Relaxed structures from a DFT study of these cases:
- a 2-atom W cluster on α-cristobalite SiO2(101) with 4.9 NH2 per nm²
- a single W adatom on α-cristobalite SiO2(101) with 4.9 NH2 per nm²
- a 3-atom W cluster on α-cristobalite SiO2(101) with 4.9 NH2 per nm²
- a 4-atom W cluster on α-cristobalite SiO2(101) with 4.9 NH2 per nm²
- a 5-atom W cluster on α-cristobalite SiO2(101) with 4.9 NH2 per nm²
- a 6-atom W cluster on α-cristobalite SiO2(101) with 4.9 NH2 per nm²

They can include metastable forms and reference structures, such as a clean host or a free molecule. Learned potentials proposed many of the starting structures, and made any amorphous part.

A slab (H24N8O56Si32W5), relaxed in r2SCAN+rVV10 with the first 40 atoms held:
125
Lattice="12.8567 0 0 -2.0524 12.6918 0 0 0 27.6" pbc="T T F"
H 7.08 2.814 2
H 3.353 5.987 2
H -0.375 9.16 2
H 8.755 12.333 2
H 1.73 0.184 2.474
H 10.859 3.357 2.474
H 7.132 6.53 2.474
H 3.405 9.703 2.474
O 5.86 1.102 3.332
O 2.133 4.275 3.332
O 11.262 7.448 3.332
O 7.535 10.621 3.332
Si 6.589 2.542 3.355
Si 2.862 5.715 3.355
Si -0.866 8.888 3.355
Si 8.264 12.061 3.355
Si 2.254 0.294 3.843
O 9.267 0.518 3.774
Si 11.383 3.467 3.843
O 5.539 3.691 3.774
Si 7.656 6.64 3.843
O 1.812 6.864 3.774
Si 3.929 9.813 3.843
O 10.941 10.037 3.774
O 0 2.816 3.898
O 9.129 5.989 3.898
O 5.402 9.162 3.898
O 1.675 12.335 3.898
Si 5.232 0.017 4.345
O 2.383 1.84 4.29
Si 1.505 3.19 4.345
O 11.512 5.013 4.29
Si 10.634 6.363 4.345
O 7.785 8.186 4.29
Si 6.907 9.536 4.345
O 4.058 11.359 4.29
O 7.806 2.578 4.414
O 4.078 5.75 4.414
O 0.351 8.923 4.414
O 9.48 12.096 4.414
Si 9.105 1.721 4.838
Si 5.377 4.893 4.85
Si 10.777 11.242 4.841
O 10.409 2.675 4.865
O 6.682 5.846 4.865
Si 1.652 8.064 4.858
O 2.954 9.02 4.865
O -0.774 12.193 4.868
O 5.276 0.637 5.837
O 1.567 3.806 5.834
O 10.641 6.971 5.846
O 6.891 10.196 5.816
O 8.911 1.106 6.309
O 5.176 4.319 6.344
O 10.554 10.669 6.334
O 1.481 7.491 6.362
Si 4.744 0.316 7.328
O 0.269 2.069 7.311
Si 0.998 3.518 7.309
Si 10.118 6.651 7.34
O 5.695 8.4 7.303
Si 6.369 9.872 7.305
O 1.958 11.567 7.296
O 9.361 5.229 7.351
O -0.066 4.667 7.681
Si 9.506 1.224 7.801
O 3.671 1.452 7.752
Si 5.781 4.42 7.841
O 9.066 7.787 7.815
O -0.161 10.132 7.79
Si -1.631 10.773 7.798
O 5.305 10.953 7.83
O 11.003 0.6 7.871
O 7.257 3.771 7.897
Si 2.075 7.599 7.868
O 3.565 6.987 7.958
Si 12.503 0.971 8.314
O 9.656 2.768 8.258
O 5.908 5.955 8.348
O 7.659 9.933 8.278
Si 1.32 10.515 8.35
O -1.519 12.315 8.302
O 5.936 0.359 8.407
O 2.194 3.547 8.396
Si 8.771 4.117 8.376
O 11.35 6.701 8.382
Si 5.091 7.356 8.386
O 2.158 9.132 8.38
O 8.543 0.406 8.773
Si 3.483 2.654 8.818
O 4.793 3.61 8.83
Si -0.218 5.82 8.818
Si 8.92 9.079 8.767
O 10.287 9.933 8.813
O 1.111 6.746 8.854
Si 5.163 12.174 8.916
N 5.332 8.046 9.932
N 1.345 11.205 9.906
N 12.514 1.584 9.967
H 12.347 2.596 10.017
N 8.943 4.651 9.989
H 5.084 9.023 10.072
H 0.785 12.035 10.054
N 3.131 1.972 10.348
N -0.471 5.096 10.338
H 8.33 5.394 10.3
H 0.573 1.433 10.396
N 8.581 8.705 10.442
H 7.627 8.345 10.548
N 4.986 11.688 10.519
H 11.418 4.981 10.62
H 3.843 1.359 10.728
H 8.937 3.9 10.679
H 5.042 7.516 10.742
H 1.257 10.59 10.702
H 9.23 8.069 10.899
H 4.049 11.89 10.865
H 2.847 2.615 11.075
H 0.103 5.358 11.123
W 10.941 0.562 11.31
W 8.527 10.781 11.485
W 6.468 11.853 11.938
W 9.22 1.252 12.923
H 6.065 11.051 13.414
W 8.911 12.328 13.397

A slab (H24N8O56Si32W5), relaxed in rev-vdW-DF2 with the first 40 atoms held:
125
Lattice="12.8567 0 0 -2.0524 12.6918 0 0 0 27.6" pbc="T T F"
H 7.08 2.814 2
H 3.353 5.987 2
H -0.375 9.16 2
H 8.755 12.333 2
H 1.73 0.184 2.474
H 10.859 3.357 2.474
H 7.132 6.53 2.474
H 3.405 9.703 2.474
O 5.86 1.102 3.332
O 2.133 4.275 3.332
O 11.262 7.448 3.332
O 7.535 10.621 3.332
Si 6.589 2.542 3.355
Si 2.862 5.715 3.355
Si -0.866 8.888 3.355
Si 8.264 12.061 3.355
Si 2.254 0.294 3.843
O 9.267 0.518 3.774
Si 11.383 3.467 3.843
O 5.539 3.691 3.774
Si 7.656 6.64 3.843
O 1.812 6.864 3.774
Si 3.929 9.813 3.843
O 10.941 10.037 3.774
O 0 2.816 3.898
O 9.129 5.989 3.898
O 5.402 9.162 3.898
O 1.675 12.335 3.898
Si 5.232 0.017 4.345
O 2.383 1.84 4.29
Si 1.505 3.19 4.345
O 11.512 5.013 4.29
Si 10.634 6.363 4.345
O 7.785 8.186 4.29
Si 6.907 9.536 4.345
O 4.058 11.359 4.29
O 7.806 2.578 4.414
O 4.078 5.75 4.414
O 0.351 8.923 4.414
O 9.48 12.096 4.414
Si 5.379 4.899 4.841
Si 9.106 1.711 4.858
O 10.408 2.685 4.894
O 6.696 5.844 4.892
Si 1.654 8.056 4.867
O 2.956 9.025 4.887
Si 10.785 11.237 4.862
O -0.768 12.203 4.891
O 1.547 3.868 5.822
O 5.235 0.67 5.854
O 10.609 7.003 5.865
O 6.908 10.107 5.866
O 8.947 1.045 6.331
O 5.184 4.239 6.304
O 1.477 7.398 6.339
O 10.627 10.64 6.367
O 0.389 2.042 7.289
Si 1.099 3.502 7.331
O 2.13 11.493 7.337
Si 4.834 0.28 7.39
Si 10.266 6.733 7.43
Si 6.473 9.781 7.405
O 9.606 5.255 7.544
O 7.465 3.662 7.628
O 5.902 8.295 7.588
Si 5.969 4.323 7.709
O 3.77 6.822 7.654
O 11.159 0.485 7.799
Si 9.672 1.143 7.782
Si 2.295 7.472 7.758
O -0.008 10.086 7.779
Si -1.471 10.763 7.806
O 0.025 4.574 7.902
O 5.398 10.912 7.864
O 3.71 1.298 8.027
O 9.201 7.786 8.085
O 9.876 2.714 8.191
O 2.41 9.028 8.217
Si 12.642 0.948 8.33
O 2.397 3.556 8.309
Si 8.909 4.01 8.281
O 6.16 5.829 8.281
O 7.818 10.042 8.316
O -1.334 12.304 8.322
O 6.129 0.396 8.367
O 11.601 6.841 8.351
Si 1.508 10.37 8.351
Si 5.127 7.194 8.616
O 5.1 3.42 8.74
O 1.369 6.672 8.849
O 8.719 0.419 8.874
Si 3.655 2.696 8.859
Si -0.046 5.881 8.878
Si 9.04 9.18 8.904
O 10.451 9.981 8.888
Si 5.323 12.166 8.899
N -0.151 1.639 9.905
H 12.245 2.546 10.019
N 8.667 4.387 9.989
N 1.567 10.826 9.98
H 9.479 4.844 10.424
H 0.971 11.525 10.408
H 8.507 3.539 10.547
N -0.484 5.363 10.464
N 5.209 11.572 10.488
N 3.412 2.709 10.591
H 2.08 10.23 10.639
H 12.468 1.039 10.695
W 6.826 5.596 10.666
N 8.695 9.081 10.658
H 4.569 10.801 10.678
H 2.461 2.459 10.881
H 8.458 10.05 10.937
H 0.265 4.954 11.027
H -0.951 6.067 11.037
H 4.082 2.17 11.145
W 4.642 7.531 11.05
H 9.543 8.836 11.189
W 4.371 5.101 11.274
H 5.277 12.201 11.282
W 7.004 7.816 11.493
N 3.288 8.829 11.801
H 2.369 8.478 12.081
H 3.558 9.568 12.454
W 5.999 5.778 12.825

A slab (H24N8O56Si32W5, net moment 2 μB), relaxed in PBEsol with the first 40 atoms held:
125
Lattice="12.8567 0 0 -2.0524 12.6918 0 0 0 27.6" pbc="T T F"
H 7.08 2.814 2
H 3.353 5.987 2
H -0.375 9.16 2
H 8.755 12.333 2
H 1.73 0.184 2.474
H 10.859 3.357 2.474
H 7.132 6.53 2.474
H 3.405 9.703 2.474
O 5.86 1.102 3.332
O 2.133 4.275 3.332
O 11.262 7.448 3.332
O 7.535 10.621 3.332
Si 6.589 2.542 3.355
Si 2.862 5.715 3.355
Si -0.866 8.888 3.355
Si 8.264 12.061 3.355
Si 2.254 0.294 3.843
O 9.267 0.518 3.774
Si 11.383 3.467 3.843
O 5.539 3.691 3.774
Si 7.656 6.64 3.843
O 1.812 6.864 3.774
Si 3.929 9.813 3.843
O 10.941 10.037 3.774
O 0 2.816 3.898
O 9.129 5.989 3.898
O 5.402 9.162 3.898
O 1.675 12.335 3.898
Si 5.232 0.017 4.345
O 2.383 1.84 4.29
Si 1.505 3.19 4.345
O 11.512 5.013 4.29
Si 10.634 6.363 4.345
O 7.785 8.186 4.29
Si 6.907 9.536 4.345
O 4.058 11.359 4.29
O 7.806 2.578 4.414
O 4.078 5.75 4.414
O 0.351 8.923 4.414
O 9.48 12.096 4.414
Si 9.104 1.721 4.859
O 10.416 2.672 4.881
Si 5.381 4.885 4.856
O 6.681 5.852 4.881
Si 1.652 8.066 4.858
O 2.962 9.017 4.882
Si 10.784 11.237 4.87
O -0.768 12.197 4.881
O 5.256 0.658 5.828
O 10.681 6.978 5.847
O 1.524 3.799 5.851
O 6.893 10.133 5.869
O 5.193 4.232 6.326
O 8.868 1.157 6.357
O 1.429 7.49 6.357
O 10.621 10.671 6.385
Si 4.666 0.353 7.299
O 0.119 2.117 7.336
Si 0.905 3.53 7.321
O 9.28 5.283 7.308
Si 10.049 6.71 7.311
O 1.924 11.578 7.303
O 5.476 8.505 7.391
Si 6.313 9.899 7.37
O 3.545 1.48 7.657
O -0.108 4.729 7.711
O 9.003 7.895 7.664
Si 5.779 4.435 7.832
O 5.312 11.087 7.824
O 10.916 0.594 7.928
Si 9.459 1.297 7.863
Si 1.964 7.654 7.88
Si -1.719 10.833 7.922
O 7.257 3.8 7.965
O 3.414 6.942 8.041
O 5.872 6.031 8.103
O -0.234 10.216 8.131
O 9.661 2.849 8.32
O 2.146 9.193 8.339
O 5.861 0.495 8.377
Si 12.401 1.044 8.421
O 2.094 3.552 8.436
Si 8.764 4.198 8.415
Si 4.947 7.328 8.365
O -1.618 12.38 8.397
O 11.207 6.73 8.455
O 7.5 9.838 8.478
Si 1.314 10.595 8.454
Si 3.407 2.663 8.749
O 4.725 3.622 8.782
Si -0.322 5.876 8.842
O 8.465 0.55 8.889
O 0.942 6.893 8.879
Si 8.852 9 8.856
O 10.117 10.023 8.891
Si 5.084 12.309 8.886
N 12.521 1.724 9.985
N 9.162 4.891 10.002
H 9.231 5.929 9.975
N 1.521 11.365 9.971
H 12.03 2.611 10.13
N 5.08 7.727 10.074
H 10.102 4.549 10.294
H 5.888 8.322 10.302
H 2.511 11.41 10.278
H 3.513 1.022 10.417
N 3.33 2.043 10.385
N -0.585 5.111 10.362
N 8.767 8.231 10.371
N 4.641 11.743 10.441
H 4.242 8.186 10.45
H 0.218 4.565 10.692
H 8.023 7.574 10.663
H 0.944 11.024 10.741
H 12.328 1.107 10.775
H 2.413 2.196 10.826
H 5.278 11.082 10.892
H -0.865 5.73 11.126
H 4.494 12.544 11.088
H 9.193 8.665 11.187
W 5.026 3.26 11.345
W 5.555 5.741 11.291
W 7.545 4.54 11.429
W 6.924 2.666 12.699
W 5.426 4.441 13.352

A slab (H24N8O56Si32W5, net moment 2 μB), relaxed in rev-vdW-DF2 with the first 40 atoms held:
125
Lattice="12.8567 0 0 -2.0524 12.6918 0 0 0 27.6" pbc="T T F"
H 7.08 2.814 2
H 3.353 5.987 2
H -0.375 9.16 2
H 8.755 12.333 2
H 1.73 0.184 2.474
H 10.859 3.357 2.474
H 7.132 6.53 2.474
H 3.405 9.703 2.474
O 5.86 1.102 3.332
O 2.133 4.275 3.332
O 11.262 7.448 3.332
O 7.535 10.621 3.332
Si 6.589 2.542 3.355
Si 2.862 5.715 3.355
Si -0.866 8.888 3.355
Si 8.264 12.061 3.355
Si 2.254 0.294 3.843
O 9.267 0.518 3.774
Si 11.383 3.467 3.843
O 5.539 3.691 3.774
Si 7.656 6.64 3.843
O 1.812 6.864 3.774
Si 3.929 9.813 3.843
O 10.941 10.037 3.774
O 0 2.816 3.898
O 9.129 5.989 3.898
O 5.402 9.162 3.898
O 1.675 12.335 3.898
Si 5.232 0.017 4.345
O 2.383 1.84 4.29
Si 1.505 3.19 4.345
O 11.512 5.013 4.29
Si 10.634 6.363 4.345
O 7.785 8.186 4.29
Si 6.907 9.536 4.345
O 4.058 11.359 4.29
O 7.806 2.578 4.414
O 4.078 5.75 4.414
O 0.351 8.923 4.414
O 9.48 12.096 4.414
Si 9.103 1.717 4.864
O 10.416 2.674 4.891
Si 5.38 4.884 4.862
O 6.684 5.852 4.89
Si 1.65 8.063 4.862
O 2.964 9.017 4.892
Si 10.783 11.235 4.874
O -0.766 12.197 4.891
O 5.263 0.666 5.831
O 1.522 3.827 5.845
O 10.681 6.994 5.847
O 6.906 10.156 5.863
O 5.195 4.223 6.332
O 8.871 1.13 6.357
O 1.418 7.467 6.354
O 10.605 10.653 6.383
Si 4.672 0.366 7.307
O 0.132 2.132 7.325
Si 0.904 3.559 7.319
O 9.291 5.295 7.314
Si 10.055 6.733 7.318
O 1.931 11.586 7.309
O 5.507 8.499 7.364
Si 6.32 9.914 7.363
O 3.546 1.493 7.668
O -0.122 4.747 7.727
O 8.999 7.91 7.681
Si 5.79 4.426 7.838
O 5.301 11.093 7.814
O 10.947 0.572 7.923
Si 9.486 1.273 7.858
Si 1.993 7.636 7.864
Si -1.699 10.824 7.91
O 7.268 3.776 7.982
O 3.446 6.912 7.992
O 5.916 6.024 8.114
O -0.219 10.172 8.083
O 9.693 2.838 8.287
Si 4.973 7.322 8.342
O 2.195 9.183 8.301
O 5.863 0.503 8.4
Si 12.438 1.04 8.409
O 2.099 3.588 8.431
Si 8.785 4.18 8.392
Si 1.325 10.566 8.434
O -1.565 12.379 8.364
O 11.214 6.755 8.467
O 7.504 9.869 8.483
Si 3.404 2.685 8.758
O 4.731 3.633 8.797
O 8.486 0.544 8.895
Si -0.312 5.903 8.864
O 0.975 6.898 8.887
Si 8.856 9.029 8.871
O 10.133 10.042 8.904
Si 5.093 12.309 8.896
N 12.57 1.72 9.976
N 9.124 4.833 10.014
H 9.25 5.862 10.006
N 1.47 11.298 9.98
H 12.144 2.637 10.13
N 5.063 7.75 10.051
H 5.862 8.351 10.291
H 2.433 11.338 10.344
H 3.469 1.054 10.45
N 3.281 2.069 10.398
H 10.022 4.44 10.35
N -0.569 5.174 10.406
H 4.22 8.224 10.394
N 8.776 8.271 10.395
N 4.679 11.725 10.455
H 8.032 7.627 10.694
H 0.844 10.962 10.711
H 12.367 1.115 10.771
H 2.348 2.216 10.802
H 0.274 4.771 10.826
H 5.362 11.118 10.914
H 11.866 5.787 11.108
H 4.477 12.509 11.102
H 9.202 8.716 11.205
W 5.498 5.763 11.365
W 4.96 3.279 11.458
W 7.489 4.543 11.497
W 6.872 2.686 12.815
W 5.367 4.483 13.461

A slab (H24N8O56Si32W6), relaxed in r2SCAN+rVV10 with the first 40 atoms held:
126
Lattice="12.8567 0 0 -2.0524 12.6918 0 0 0 27.6" pbc="T T F"
H 7.08 2.814 2
H 3.353 5.987 2
H -0.375 9.16 2
H 8.755 12.333 2
H 1.73 0.184 2.474
H 10.859 3.357 2.474
H 7.132 6.53 2.474
H 3.405 9.703 2.474
O 5.86 1.102 3.332
O 2.133 4.275 3.332
O 11.262 7.448 3.332
O 7.535 10.621 3.332
Si 6.589 2.542 3.355
Si 2.862 5.715 3.355
Si -0.866 8.888 3.355
Si 8.264 12.061 3.355
Si 2.254 0.294 3.843
O 9.267 0.518 3.774
Si 11.383 3.467 3.843
O 5.539 3.691 3.774
Si 7.656 6.64 3.843
O 1.812 6.864 3.774
Si 3.929 9.813 3.843
O 10.941 10.037 3.774
O 0 2.816 3.898
O 9.129 5.989 3.898
O 5.402 9.162 3.898
O 1.675 12.335 3.898
Si 5.232 0.017 4.345
O 2.383 1.84 4.29
Si 1.505 3.19 4.345
O 11.512 5.013 4.29
Si 10.634 6.363 4.345
O 7.785 8.186 4.29
Si 6.907 9.536 4.345
O 4.058 11.359 4.29
O 7.806 2.578 4.414
O 4.078 5.75 4.414
O 0.351 8.923 4.414
O 9.48 12.096 4.414
Si 9.104 1.723 4.833
Si 5.378 4.894 4.839
O 10.408 2.675 4.868
O 6.681 5.848 4.866
Si 1.65 8.065 4.852
O 2.954 9.021 4.864
Si 10.781 11.236 4.858
O -0.774 12.195 4.865
O 5.258 0.643 5.839
O 1.532 3.838 5.825
O 10.659 6.97 5.839
O 6.913 10.144 5.845
O 8.881 1.125 6.309
O 5.183 4.278 6.312
O 1.458 7.487 6.346
O 10.621 10.659 6.36
Si 4.722 0.339 7.327
O 0.242 2.109 7.29
Si 0.96 3.552 7.303
Si 10.092 6.751 7.333
Si 6.372 9.875 7.342
O 1.96 11.584 7.34
O 9.342 5.318 7.407
O 5.594 8.465 7.392
O -0.088 4.697 7.735
O 9.062 7.938 7.681
O 11.028 0.61 7.77
Si 9.566 1.271 7.761
O 3.664 1.479 7.777
Si 5.797 4.442 7.797
Si 2.057 7.615 7.847
O 5.331 11.04 7.768
O 7.263 3.767 7.87
O 3.53 6.959 7.925
Si -1.658 10.806 7.869
O -0.186 10.151 8
O 9.703 2.827 8.193
O 5.962 5.992 8.204
Si 12.498 1.02 8.331
Si 8.763 4.132 8.338
O 2.182 9.159 8.32
O -1.53 12.357 8.312
O 5.937 0.382 8.397
O 2.178 3.592 8.367
O 11.318 6.807 8.387
Si 5.047 7.314 8.395
O 7.591 9.939 8.397
Si 1.332 10.543 8.415
O 8.616 0.477 8.785
Si 3.48 2.734 8.775
O 4.765 3.696 8.781
Si -0.273 5.893 8.817
O 1.059 6.817 8.838
Si 8.891 9.071 8.839
Si 5.229 12.283 8.798
O 10.204 10.022 8.874
N 12.535 1.681 9.901
N 1.389 11.277 9.947
N 8.786 4.556 10.03
N 5.238 7.769 10.027
H 11.944 2.487 10.069
H 8.39 5.475 10.236
N -0.656 5.2 10.332
H 2.145 11.88 10.257
N 3.283 2.176 10.415
H 9.745 4.563 10.391
N 8.664 8.373 10.365
H 4.605 8.455 10.414
H 3.137 1.17 10.48
N 5.131 11.778 10.471
H 12.431 1.039 10.675
H 0.033 4.58 10.739
H 5.319 6.989 10.677
H 7.716 8.173 10.658
H 0.953 10.845 10.747
H 4.363 11.147 10.692
H 5.995 11.333 10.778
H 2.491 2.608 10.889
H 11.881 5.833 11.054
H 9.246 8.635 11.143
W 7.608 3.23 11.517
W 5.145 2.547 11.713
W 6.836 0.884 11.879
W 6.666 4.007 13.522
W 7.786 1.858 13.895
W 5.403 1.94 14.017

A slab (H24N8O56Si32W6), relaxed in r2SCAN+rVV10 with the first 40 atoms held:
126
Lattice="12.8567 0 0 -2.0524 12.6918 0 0 0 27.6" pbc="T T F"
H 7.08 2.814 2
H 3.353 5.987 2
H -0.375 9.16 2
H 8.755 12.333 2
H 1.73 0.184 2.474
H 10.859 3.357 2.474
H 7.132 6.53 2.474
H 3.405 9.703 2.474
O 5.86 1.102 3.332
O 2.133 4.275 3.332
O 11.262 7.448 3.332
O 7.535 10.621 3.332
Si 6.589 2.542 3.355
Si 2.862 5.715 3.355
Si -0.866 8.888 3.355
Si 8.264 12.061 3.355
Si 2.254 0.294 3.843
O 9.267 0.518 3.774
Si 11.383 3.467 3.843
O 5.539 3.691 3.774
Si 7.656 6.64 3.843
O 1.812 6.864 3.774
Si 3.929 9.813 3.843
O 10.941 10.037 3.774
O 0 2.816 3.898
O 9.129 5.989 3.898
O 5.402 9.162 3.898
O 1.675 12.335 3.898
Si 5.232 0.017 4.345
O 2.383 1.84 4.29
Si 1.505 3.19 4.345
O 11.512 5.013 4.29
Si 10.634 6.363 4.345
O 7.785 8.186 4.29
Si 6.907 9.536 4.345
O 4.058 11.359 4.29
O 7.806 2.578 4.414
O 4.078 5.75 4.414
O 0.351 8.923 4.414
O 9.48 12.096 4.414
Si 9.104 1.722 4.838
Si 5.378 4.896 4.836
Si 1.649 8.063 4.848
O 10.408 2.675 4.867
O 6.682 5.848 4.865
O 2.951 9.021 4.866
Si 10.782 11.236 4.86
O -0.775 12.198 4.864
O 5.205 0.655 5.838
O 1.533 3.841 5.822
O 10.675 6.971 5.837
O 6.926 10.154 5.839
O 8.892 1.128 6.319
O 5.186 4.291 6.315
O 1.453 7.452 6.328
O 10.645 10.655 6.363
O 0.331 2.064 7.309
Si 1.001 3.529 7.308
Si 10.13 6.716 7.331
O 5.626 8.432 7.334
Si 6.394 9.849 7.333
Si 4.742 0.343 7.352
O 9.415 5.266 7.392
O 1.978 11.589 7.389
O 11.071 0.609 7.739
O 9.078 7.876 7.699
Si 9.593 1.239 7.77
O 7.3 3.772 7.825
Si 5.836 4.446 7.783
O -0.078 4.635 7.766
Si 2.084 7.552 7.814
O 5.339 10.986 7.79
O 3.682 1.44 7.913
O 3.564 6.905 7.858
Si -1.619 10.773 7.871
O -0.136 10.143 7.993
O 9.708 2.787 8.239
O 5.999 5.987 8.23
O 6.022 0.418 8.33
Si 12.534 0.993 8.335
O 2.243 3.612 8.339
Si 8.793 4.111 8.335
O 2.215 9.09 8.289
O -1.51 12.318 8.348
O 11.364 6.784 8.378
Si 5.063 7.305 8.353
O 7.619 9.895 8.382
Si 1.397 10.483 8.423
O 8.682 0.384 8.782
Si 3.529 2.768 8.819
O 4.834 3.691 8.787
Si -0.244 5.855 8.824
O 1.111 6.748 8.824
Si 8.917 9.032 8.836
Si 5.251 12.255 8.79
O 10.244 9.964 8.859
N 12.551 1.658 9.904
H 12.001 2.501 10.037
N 8.764 4.612 10.009
N 5.197 7.839 9.967
N 1.678 11.05 10.001
H 8.493 5.591 10.136
H 1.691 12.031 10.245
H 4.582 8.582 10.271
H 9.688 4.51 10.436
N -0.635 5.201 10.352
N 8.685 8.346 10.369
N 3.299 2.369 10.508
N 5.035 11.796 10.457
H 12.341 1.029 10.669
H 2.703 1.556 10.657
H 5.22 7.11 10.674
H 7.733 8.182 10.67
H 4.105 11.427 10.656
H 0.046 4.6 10.797
H 1.426 10.498 10.806
H 5.73 11.132 10.796
H 2.838 3.141 10.992
H 11.849 5.837 11.044
H 9.268 8.619 11.143
W 7.491 3.394 11.508
W 7.188 0.955 11.823
W 5.202 2.305 11.799
W 8.233 2.784 13.668
W 5.881 3.602 13.691
W 6.394 1.279 14.083

A slab (H24N8O56Si32W6, net moment 2 μB), relaxed in r2SCAN+rVV10 with the first 40 atoms held:
126
Lattice="12.8567 0 0 -2.0524 12.6918 0 0 0 27.6" pbc="T T F"
H 7.08 2.814 2
H 3.353 5.987 2
H -0.375 9.16 2
H 8.755 12.333 2
H 1.73 0.184 2.474
H 10.859 3.357 2.474
H 7.132 6.53 2.474
H 3.405 9.703 2.474
O 5.86 1.102 3.332
O 2.133 4.275 3.332
O 11.262 7.448 3.332
O 7.535 10.621 3.332
Si 6.589 2.542 3.355
Si 2.862 5.715 3.355
Si -0.866 8.888 3.355
Si 8.264 12.061 3.355
Si 2.254 0.294 3.843
O 9.267 0.518 3.774
Si 11.383 3.467 3.843
O 5.539 3.691 3.774
Si 7.656 6.64 3.843
O 1.812 6.864 3.774
Si 3.929 9.813 3.843
O 10.941 10.037 3.774
O 0 2.816 3.898
O 9.129 5.989 3.898
O 5.402 9.162 3.898
O 1.675 12.335 3.898
Si 5.232 0.017 4.345
O 2.383 1.84 4.29
Si 1.505 3.19 4.345
O 11.512 5.013 4.29
Si 10.634 6.363 4.345
O 7.785 8.186 4.29
Si 6.907 9.536 4.345
O 4.058 11.359 4.29
O 7.806 2.578 4.414
O 4.078 5.75 4.414
O 0.351 8.923 4.414
O 9.48 12.096 4.414
Si 9.104 1.721 4.838
Si 5.379 4.896 4.833
Si 1.65 8.064 4.848
O 10.408 2.675 4.866
O 6.681 5.85 4.863
O 2.951 9.023 4.864
Si 10.78 11.238 4.855
O -0.774 12.194 4.864
O 5.229 0.648 5.834
O 1.543 3.817 5.837
O 10.687 6.988 5.829
O 6.892 10.153 5.846
O 8.896 1.124 6.319
O 5.192 4.274 6.302
O 1.469 7.46 6.333
O 10.606 10.665 6.356
Si 4.727 0.356 7.336
O 0.3 2.063 7.32
Si 0.991 3.519 7.322
O 9.394 5.272 7.322
Si 10.118 6.719 7.311
O 5.592 8.469 7.388
Si 6.38 9.875 7.355
O 1.95 11.608 7.378
O 9.063 7.875 7.68
O 11.053 0.597 7.771
Si 9.585 1.252 7.774
O 3.672 1.485 7.821
O 7.297 3.765 7.833
Si 5.834 4.445 7.771
O -0.074 4.649 7.755
Si 2.082 7.567 7.826
O 5.349 11.022 7.848
O 3.557 6.916 7.908
O -0.156 10.138 7.914
Si -1.641 10.77 7.854
O 9.721 2.808 8.212
O 6.004 5.994 8.176
O 5.986 0.444 8.34
Si 8.798 4.128 8.295
O 2.215 9.113 8.29
Si 12.521 0.986 8.351
O 2.199 3.586 8.399
O 11.332 6.765 8.378
Si 5.069 7.301 8.38
O 7.629 9.908 8.376
Si 1.36 10.483 8.386
O -1.523 12.308 8.355
O 8.648 0.451 8.805
Si 3.52 2.756 8.809
O 4.81 3.707 8.763
Si -0.255 5.86 8.819
O 1.081 6.78 8.822
Si 8.913 9.024 8.825
Si 5.226 12.309 8.824
O 10.246 9.947 8.854
N 12.549 1.655 9.919
N 8.831 4.652 9.96
N 5.26 7.75 10.012
N 1.562 11.041 9.988
H 12.004 2.501 10.051
H 8.512 5.612 10.105
H 9.787 4.606 10.331
N -0.636 5.198 10.346
H 1.093 11.892 10.266
N 8.682 8.321 10.35
H 4.67 8.475 10.396
N 3.38 2.295 10.476
N 4.941 11.92 10.503
H 7.729 8.128 10.634
H 4.022 11.492 10.639
H 12.345 1.03 10.689
H 3.711 1.354 10.723
H 5.334 6.982 10.674
H 1.464 10.363 10.732
H 0.061 4.612 10.787
H 2.468 2.428 10.904
H 5.65 11.324 10.925
H 11.856 5.835 11.043
H 9.246 8.606 11.135
W 7.637 3.421 11.494
W 5.208 2.912 11.783
W 6.822 1.104 11.869
W 6.912 4.169 13.638
W 7.938 1.971 13.819
W 5.527 2.218 14.049
